Relaxed surfaces of Rb3Pd9Ge4Si2 (Cm)

Miller indices refer to the conventional cell with roughly a = 21.1 Å, b = 7.0 Å, c = 10.7 Å, beta = 120.5°. A slab's termination, or an adsorbate's site, needn't be the most stable one. Unless it was free, the lattice is the bulk crystal's, which may come from another functional.

A (111) slab (24 Ge, 54 Pd, 18 Rb and 12 Si atoms), relaxed in r2SCAN with the first 46 atoms held:
108
Lattice="11.1439 0 0 2.9399 12.4666 0 0 0 30.578" pbc="T T F"
Ge 6.129 3.954 12.317
Pd 2.971 0.065 12.376
Si 3.41 8.012 12.413
Pd 3.673 10.431 12.395
Pd 12.255 8.754 12.754
Ge 0.599 0.575 12.902
Ge 8.997 4.742 12.887
Rb 6.727 8.936 13.059
Pd 10.595 2.85 13.218
Pd 9.695 7.142 13.162
Pd 8.671 11.602 13.637
Rb 1.381 5.55 13.733
Ge 4.469 1.384 13.9
Pd 6.92 5.747 14.002
Ge 10.138 9.608 13.976
Pd 4.453 4.054 14.313
Si 4.636 6.488 14.339
Pd 2.063 1.901 14.404
Ge 13.085 10.567 14.426
Rb 7.679 2.114 14.675
Pd 3.374 8.554 14.814
Pd 10.579 0.59 15.297
Pd 9.666 4.729 15.293
Rb 5.363 11.2 15.384
Si 11.264 2.911 15.557
Ge 8.418 7.019 15.55
Pd 10.951 11.391 15.669
Pd 6.021 7.566 16.012
Pd 8.434 9.695 15.983
Si 8.667 12.113 16.035
Ge 2.811 3.573 16.161
Rb 11.635 7.73 16.346
Pd 3.502 5.979 16.44
Pd 4.463 1.702 16.472
Pd 2.455 10.414 16.87
Rb 6.367 4.393 17.01
Si 9.406 0.013 17.35
Pd 9.669 2.432 17.332
Pd 11.907 4.533 17.313
Ge 3.921 8.421 17.254
Pd 7.107 0.755 17.691
Ge 9.535 5.042 17.839
Ge 6.79 9.209 17.824
Rb 1.579 0.937 17.996
Pd 7.487 11.61 18.099
Pd 8.387 7.318 18.154
Rb 9.046 4.177 7.414
Rb 3.874 1.093 7.847
Ge 0.31 0.508 7.995
Ge 5.491 8.545 8.089
Rb 12.933 9.633 8.144
Pd 4.674 10.937 8.44
Pd 11.757 2.919 8.841
Ge 1.328 5.27 8.838
Pd 10.885 7.208 8.917
Ge 9.535 9.312 8.926
Pd 9.298 1.279 9.104
Si 6.958 1.804 9.446
Ge 4.22 6.037 9.398
Pd 7.17 9.778 9.416
Pd 9.44 11.898 9.422
Pd 5.695 3.936 9.916
Rb 7.677 6.531 10.114
Pd 0.803 0.274 10.38
Pd 4.582 8.639 10.43
Pd 2.097 6.953 10.698
Si 5.299 10.919 10.662
Ge 10.539 2.486 10.815
Pd 10.738 5.105 10.929
Pd 8.179 3.015 11.135
Si 10.92 7.615 11.156
Ge 7.898 11.531 11.216
Rb 2.801 3.181 11.251
Pd 5.748 1.414 11.537
Pd 9.528 9.611 11.537
Rb 11.662 12.023 11.752
Pd 4.691 5.951 11.898
Pd 3.531 3.613 18.578
Ge 2.232 5.869 18.742
Rb 10.274 10.117 18.84
Ge 5.033 1.552 18.891
Pd 4.738 10.193 18.993
Si 13.597 10.948 19.24
Ge 7.961 2.593 19.286
Pd 2.274 8.505 19.334
Pd 10.968 6.408 19.42
Pd 9.338 0.599 19.691
Rb 5.439 6.661 19.679
Pd 8.366 5.006 20.094
Pd 7.393 9.336 20.207
Pd 5.777 3.321 20.524
Si 8.948 7.394 20.455
Ge 6.109 11.54 20.592
Pd 3.416 1.589 20.696
Pd 3.682 12.109 20.88
Si 3.475 4.016 21.006
Pd 2.405 6.153 21.133
Pd 12.459 10.519 21.234
Ge 11.958 8.082 21.357
Pd 8.36 2.437 21.65
Pd 9.764 8.866 21.964
Ge 9.78 0.452 22.096
Rb 11.163 4.013 22.127
Si 7.166 4.441 22.191
Pd 7.62 6.744 22.227
Rb 6.146 -0.001 22.324
Pd 4.932 5.15 22.427
Rb 4.266 9.039 22.574

A (111) slab (40 Ge, 90 Pd, 30 Rb and 20 Si atoms), relaxed in r2SCAN with the first 46 atoms held:
180
Lattice="11.1439 0 0 2.9399 12.4666 0 0 0 40.4516" pbc="T T F"
Si 9.406 0.013 17.35
Pd 9.669 2.432 17.332
Pd 11.907 4.533 17.313
Ge 3.921 8.421 17.254
Pd 7.107 0.755 17.691
Ge 9.535 5.042 17.839
Ge 6.79 9.209 17.824
Rb 1.579 0.937 17.996
Pd 7.487 11.61 18.099
Pd 8.387 7.318 18.154
Pd 3.523 3.604 18.574
Rb 10.317 10.018 18.67
Ge 2.261 5.852 18.837
Ge 4.99 1.609 18.913
Pd 4.712 10.215 18.939
Pd 2.246 8.522 19.25
Pd 10.999 6.369 19.341
Si 13.572 10.956 19.276
Ge 7.937 2.569 19.363
Rb 5.471 6.582 19.612
Pd 9.371 0.555 19.751
Pd 8.371 5.058 20.234
Pd 7.459 9.196 20.23
Rb 11.359 3.201 20.321
Si 9.056 7.379 20.494
Ge 6.21 11.486 20.487
Pd 5.804 3.392 20.606
Pd 3.286 1.696 20.92
Pd 3.813 12.034 20.949
Si 3.52 4.114 20.972
Ge 11.747 8.041 21.098
Rb 9.428 12.198 21.283
Pd 2.255 6.169 21.409
Pd 12.438 10.447 21.377
Pd 8.451 2.416 21.807
Rb 4.159 8.861 21.947
Ge 9.917 0.422 22.191
Pd 9.699 9.001 22.249
Si 7.199 4.48 22.286
Pd 7.461 6.9 22.268
Pd 4.899 5.222 22.628
Ge 1.642 1.211 22.76
Ge 7.328 9.51 22.776
Rb 10.515 5.405 22.933
Pd 2.34 3.611 23.036
Pd 6.179 11.786 23.091
Rb 2.076 8.304 7.057
Rb 8.819 4.097 7.412
Rb 3.809 0.781 7.869
Ge 0.148 0.393 8.049
Ge 5.385 8.434 8.146
Pd 4.438 10.794 8.518
Ge 9.438 9.495 8.738
Ge 12.055 5.327 8.782
Pd 11.532 2.87 8.86
Pd 9.176 1.23 9.213
Pd 10.73 7.467 9.264
Ge 4.274 6.155 9.387
Pd 7.072 9.779 9.385
Si 6.886 1.876 9.485
Pd 9.44 11.97 9.46
Pd 5.687 3.994 9.915
Rb 7.685 6.55 10.101
Rb 12.443 10.581 10.211
Pd 0.835 0.298 10.395
Pd 4.535 8.656 10.514
Pd 2.07 6.851 10.693
Si 5.273 10.919 10.703
Pd 10.684 4.867 10.828
Ge 10.478 2.283 10.958
Rb 2.785 3.168 11.043
Pd 8.162 3.074 11.173
Ge 7.902 11.462 11.208
Pd 9.612 9.391 11.339
Pd 5.741 1.376 11.546
Si 10.864 7.241 11.521
Pd 4.692 5.949 11.875
Ge 6.067 3.923 12.331
Pd 2.999 0.077 12.396
Si 3.404 7.962 12.452
Pd 3.628 10.449 12.484
Pd 12.281 8.619 12.823
Ge 0.543 0.559 12.929
Ge 9.094 4.911 12.878
Rb 6.771 8.845 12.992
Pd 10.577 2.903 13.325
Pd 9.655 7.411 13.618
Pd 8.652 11.657 13.614
Rb 1.459 5.387 13.659
Ge 10.257 9.833 13.812
Ge 4.459 1.481 13.867
Pd 6.912 5.718 13.966
Rb 7.805 1.83 14.318
Pd 4.427 4.07 14.307
Si 4.628 6.49 14.32
Pd 2.052 1.91 14.371
Ge 13.037 10.601 14.395
Pd 3.362 8.555 14.821
Pd 10.62 0.604 15.328
Pd 9.663 4.71 15.299
Rb 5.392 11.175 15.347
Si 11.288 2.915 15.609
Ge 8.343 6.902 15.669
Pd 10.954 11.416 15.677
Pd 8.479 9.612 15.867
Pd 5.988 7.537 16.03
Si 8.671 12.065 16.044
Ge 2.82 3.556 16.171
Rb 11.634 7.734 16.315
Pd 3.511 5.958 16.437
Pd 4.463 1.651 16.453
Rb 6.407 4.253 16.91
Pd 13.598 10.423 16.854
Pd 12.438 8.07 23.533
Rb 5.155 2.037 23.647
Ge 11.198 10.334 23.747
Ge 2.766 6.067 23.841
Pd 10.706 2.196 23.87
Pd 8.242 0.496 24.212
Si 8.436 2.959 24.179
Ge 5.733 7.023 24.302
Pd 8.808 10.846 24.284
Rb 3.248 11.039 24.54
Pd 7.178 5.022 24.682
Pd 6.178 9.516 25.148
Pd 2.301 1.168 25.18
Ge 1.068 3.459 25.397
Rb 9.102 7.788 25.394
Si 6.871 11.826 25.414
Pd 3.589 7.816 25.543
Pd 9.812 4.036 25.873
Pd 12.216 6.133 25.885
Si 12.445 8.519 25.941
Ge 6.62 0.015 26.111
Pd 7.284 2.414 26.214
Rb 4.185 4.322 26.298
Pd 11.19 10.611 26.337
Pd 6.268 6.842 26.738
Rb 10.128 0.91 26.933
Ge 7.709 4.837 27.124
Pd 5.236 11.361 27.149
Pd 4.506 1.007 27.154
Si 5.02 8.907 27.169
Pd 2.719 9.693 27.485
Ge 2.207 1.497 27.735
Ge 10.552 5.685 27.683
Pd 0.977 3.78 27.974
Pd 11.184 8.137 28.011
Ge 6.003 2.465 28.414
Rb 8.082 10.341 28.389
Pd 7.309 0.266 28.689
Ge 11.843 10.568 28.71
Rb 2.878 6.626 28.812
Pd 8.523 6.677 28.834
Si 6.234 7.404 29.09
Ge 3.566 11.479 29.139
Pd 6.116 4.957 29.187
Pd 3.607 2.879 29.305
Pd 4.908 9.455 29.549
Rb 9.21 3.107 29.641
Pd 1.023 1.427 29.952
Pd 11.154 5.744 30.059
Si 1.507 3.818 30.282
Ge 9.906 7.944 30.477
Pd 12.602 12.233 30.452
Pd 10.403 10.38 30.61
Pd 6.244 2.331 30.78
Pd 7.477 8.42 30.822
Si 7.377 0.283 31.14
Pd 5.157 6.889 31.128
Ge 4.872 4.407 31.272
Pd 4.036 11.324 31.503
Pd 2.63 5.053 31.792
Ge 5.417 9.339 31.952
Si 11.073 0.84 32.124
Pd 11.476 3.143 32.154
Rb 12.982 8.781 32.242
Rb 3.665 0.874 32.38
Pd 8.858 1.526 32.436
Rb 8.169 5.419 32.52

A (10-1) slab (16 Ge, 36 Pd, 12 Rb and 8 Si atoms), relaxed in r2SCAN with the first 30 atoms held:
72
Lattice="7.0147 0 0 0 18.2464 0 0 0 24.9566" pbc="T T F"
Rb 3.507 0.292 11.632
Pd 1.446 3.143 11.643
Pd 5.569 3.143 11.643
Rb 0 6.148 11.614
Rb 3.507 6.399 11.619
Pd 1.996 9.359 11.551
Pd 5.019 9.359 11.551
Rb 0 12.213 11.648
Rb 3.507 12.477 11.645
Pd 2.004 15.41 11.554
Pd 5.011 15.41 11.554
Rb 0 18.242 11.595
Ge 3.507 3.488 13.308
Ge 0 9.054 13.345
Ge 0 15.139 13.36
Ge 3.507 9.61 13.55
Si 0 2.88 13.583
Ge 3.507 15.665 13.554
Pd 2.047 1.715 14.3
Pd 4.968 1.715 14.3
Pd 1.437 4.721 14.292
Pd 5.578 4.721 14.292
Pd 2.014 7.728 14.295
Pd 5 7.728 14.295
Pd 1.441 10.849 14.348
Pd 5.574 10.849 14.348
Pd 1.428 16.956 14.317
Pd 5.587 16.956 14.317
Pd 2.033 13.813 14.35
Pd 4.982 13.813 14.35
Ge 0 0.55 8.339
Ge 3.507 5.851 8.338
Ge 0 12.78 8.297
Ge 0 6.653 8.354
Ge 3.507 18.038 8.354
Si 3.507 11.948 8.501
Pd 2.076 1.722 8.918
Pd 4.939 1.722 8.918
Pd 1.408 4.709 8.943
Pd 5.606 4.709 8.943
Pd 2.1 7.811 8.895
Pd 4.915 7.811 8.895
Pd 1.459 10.871 8.892
Pd 5.556 10.871 8.892
Pd 2.12 13.834 8.862
Pd 4.895 13.834 8.862
Pd 1.435 16.846 8.871
Pd 5.579 16.846 8.871
Si 3.507 9.619 9.624
Si 3.507 15.663 9.616
Si 0 2.892 9.667
Ge 0 9.05 9.844
Ge 3.507 3.493 9.938
Ge 0 15.072 9.87
Si 0 0.57 14.992
Si 0 6.563 14.998
Si 3.507 11.984 15.033
Ge 3.507 5.957 15.353
Ge 3.507 18.172 15.371
Ge 0 12.592 15.457
Pd 1.465 0.25 16.757
Pd 5.549 0.25 16.757
Pd 1.481 6.29 16.754
Pd 5.533 6.29 16.754
Pd 2.056 12.255 16.814
Pd 4.959 12.255 16.814
Rb 3.507 2.994 17.222
Rb 3.507 15.261 17.247
Rb 0 15.519 17.201
Rb 0 3.383 17.322
Rb 3.507 9.004 17.283
Rb 0 9.511 17.275

A (11-1) slab (16 Ge, 36 Pd, 12 Rb and 8 Si atoms), relaxed in r2SCAN with the first 27 atoms held:
72
Lattice="11.1439 0 0 -3.7885 10.486 0 0 0 27.1275" pbc="T T F"
Pd 2.399 1.183 11.819
Pd 8.639 4.659 11.813
Pd 3.598 8.144 11.847
Rb 8.004 1.371 12.095
Rb 3.05 4.863 12.088
Rb -1.942 8.382 12.081
Pd 0.142 3.199 12.328
Pd 6.358 6.643 12.298
Pd 1.357 10.111 12.343
Ge -0.372 5.551 13.006
Ge 4.477 1.895 13.141
Ge 5.646 8.905 13.139
Pd -0.067 0.321 13.308
Pd 6.121 3.792 13.303
Pd 1.36 7.418 13.819
Si 2.955 9.25 13.966
Ge 1.608 2.166 14.075
Ge 7.825 5.652 14.061
Pd 6.074 0.947 14.811
Pd 1.062 4.508 14.772
Pd 7.298 7.981 14.796
Rb 9.323 2.788 15.032
Rb 4.414 6.289 15.003
Rb -0.63 9.812 15.013
Pd 3.708 3.047 15.298
Pd -1.202 6.515 15.277
Pd 4.898 9.996 15.305
Rb 6.64 0.241 7.865
Rb 2.272 3.002 8.17
Pd -0.654 4.353 8.155
Si 0.558 6.358 8.217
Rb 8.018 6.615 8.182
Ge 6.464 9.675 8.259
Ge 5.628 3.78 8.735
Pd 10.082 1.515 8.982
Pd 7.978 3.367 9.344
Pd 2.51 7.133 9.335
Pd -0.012 8.42 9.297
Ge 4.785 8.234 9.463
Pd -2.435 10.304 9.456
Pd 4.903 5.869 9.871
Ge 3.773 0.294 9.982
Si -0.988 3.501 10.274
Pd -0.025 5.716 10.461
Pd 4.985 2.327 10.773
Pd 6.27 9.609 10.921
Si 0.165 1.148 10.985
Si 6.42 4.409 10.981
Ge 1.215 7.797 11.306
Ge 6.066 3.372 15.837
Ge 7.279 10.366 15.88
Si 1.066 6.585 16.094
Pd 2.329 8.649 16.156
Pd 1.273 2.085 16.614
Pd 7.446 5.536 16.58
Si 2.386 4.303 16.838
Si -2.51 7.707 16.858
Ge 7.258 0.302 17.241
Pd 4.691 4.384 17.631
Pd -0.174 7.946 17.59
Pd 9.696 0.896 17.65
Pd 7.256 2.772 17.803
Pd -2.602 9.853 17.908
Pd 2.372 6.379 18.049
Ge 1.982 8.812 18.65
Pd 2.01 3.518 18.934
Rb -0.911 4.739 18.899
Ge 6.679 4.988 18.948
Pd 8.031 7.016 18.921
Ge 0.544 1.545 18.961
Rb 4.292 1.305 19.191
Rb 5.315 8.53 19.386

A (311) slab (24 Ge, 54 Pd, 18 Rb and 12 Si atoms), relaxed in r2SCAN with the first 42 atoms held:
108
Lattice="12.8086 0 0 1.2839 14.8644 0 0 0 27.4437" pbc="T T F"
Pd 9.505 9.892 11.62
Pd 7.469 12.383 11.573
Pd 5.346 14.494 11.862
Rb 4.532 6.794 11.968
Ge 4.045 2.102 12.243
Pd 11.412 14.181 12.239
Ge 4.996 11.969 12.289
Si 11.838 1.067 12.393
Ge 12.328 5.992 12.421
Pd 1.436 1.394 12.452
Pd 5.988 3.83 12.578
Pd 12.017 3.442 12.84
Rb 12.818 11.193 12.802
Pd 7.927 7.988 13.1
Rb 7.072 0.303 13.156
Pd 9.806 5.562 13.192
Pd 1.15 7.615 13.403
Ge 7.878 10.475 13.441
Si 7.39 5.602 13.483
Si 2.872 9.378 13.521
Pd 5.283 9.746 13.623
Ge 3.571 14.243 13.694
Pd 9.777 12.208 13.773
Rb 2.614 4.638 13.979
Pd 3.069 11.747 13.998
Pd 13.882 14.272 13.996
Pd 10.443 1.544 14.316
Rb 10.927 8.678 14.382
Pd 3.761 1.144 14.666
Pd 8.222 3.652 14.677
Ge 11.381 13.874 14.719
Si 10.637 3.929 14.793
Ge 5.712 2.796 14.913
Pd 12.359 5.686 14.903
Ge 6.128 7.729 14.872
Pd 5.664 5.258 15.222
Pd 3.627 7.75 15.175
Rb 6.431 13.007 15.155
Pd 1.505 9.86 15.464
Rb 0.69 2.161 15.57
Pd 7.57 9.547 15.842
Ge 1.487 12.333 15.845
Rb 13.289 8.244 7.349
Rb 3.89 2.171 7.795
Pd 1.334 4.184 8.794
Si 2.873 5.895 8.867
Ge 3.494 10.715 8.904
Pd 5.141 5.909 8.954
Rb 10.874 4.971 9.062
Pd 10.093 8.498 9.202
Pd 3.057 8.239 9.379
Rb 6.749 9.306 9.605
Pd 11.775 12.633 9.734
Pd 1.014 10.329 9.815
Ge 10.564 0.265 9.895
Si 11.419 10.278 9.864
Pd 5.152 12.309 9.905
Rb 2.277 13.814 10.049
Si 6.891 14.132 10.019
Ge 6.172 4.07 10.075
Pd 9.297 14.308 10.1
Pd 12.29 1.978 10.267
Pd 5.655 1.624 10.48
Pd 3.62 4.002 10.634
Pd 1.445 6.277 10.763
Ge 1.129 3.62 11.107
Pd 7.636 5.793 11.138
Pd 12.156 8.278 11.071
Ge 9.576 7.376 11.303
Si 1.709 8.609 11.275
Pd 3.461 10.367 11.34
Ge 9.937 12.298 11.275
Rb 8.98 2.773 11.385
Ge 8.417 1.357 15.977
Ge 1.177 7.37 15.979
Si 9.342 11.259 15.993
Pd 3.396 14.086 16.141
Pd 11.72 11.585 16.184
Rb 8.775 6.29 16.385
Pd 9.487 13.619 16.438
Pd 5.943 0.916 16.745
Pd 3.964 3.42 16.703
Pd 10.009 2.954 16.938
Ge 3.97 5.928 17.035
Si 3.576 1.01 17.051
Si 11.801 4.768 17.064
Pd 5.95 7.484 17.249
Pd 1.402 5.153 17.253
Ge 12.626 9.525 17.433
Pd 10.124 9.494 17.459
Pd 11.894 7.119 17.579
Rb 4.218 10.008 17.826
Pd 7.953 11.61 17.853
Pd 1.2 11.461 18.038
Rb 12.698 14.666 18.001
Pd 5.528 13.927 18.194
Ge 7.65 9.035 18.312
Si 7.927 14.004 18.258
Pd 8.325 0.999 18.359
Ge 2.079 3.088 18.424
Ge 2.988 13.092 18.441
Pd 12.428 3.144 18.59
Pd 1.918 0.683 18.657
Pd 10.412 5.104 18.923
Rb 6.481 3.9 18.963
Ge 9.902 7.514 19.078
Ge 9.93 2.647 19.364
Rb 10.576 11.685 19.909
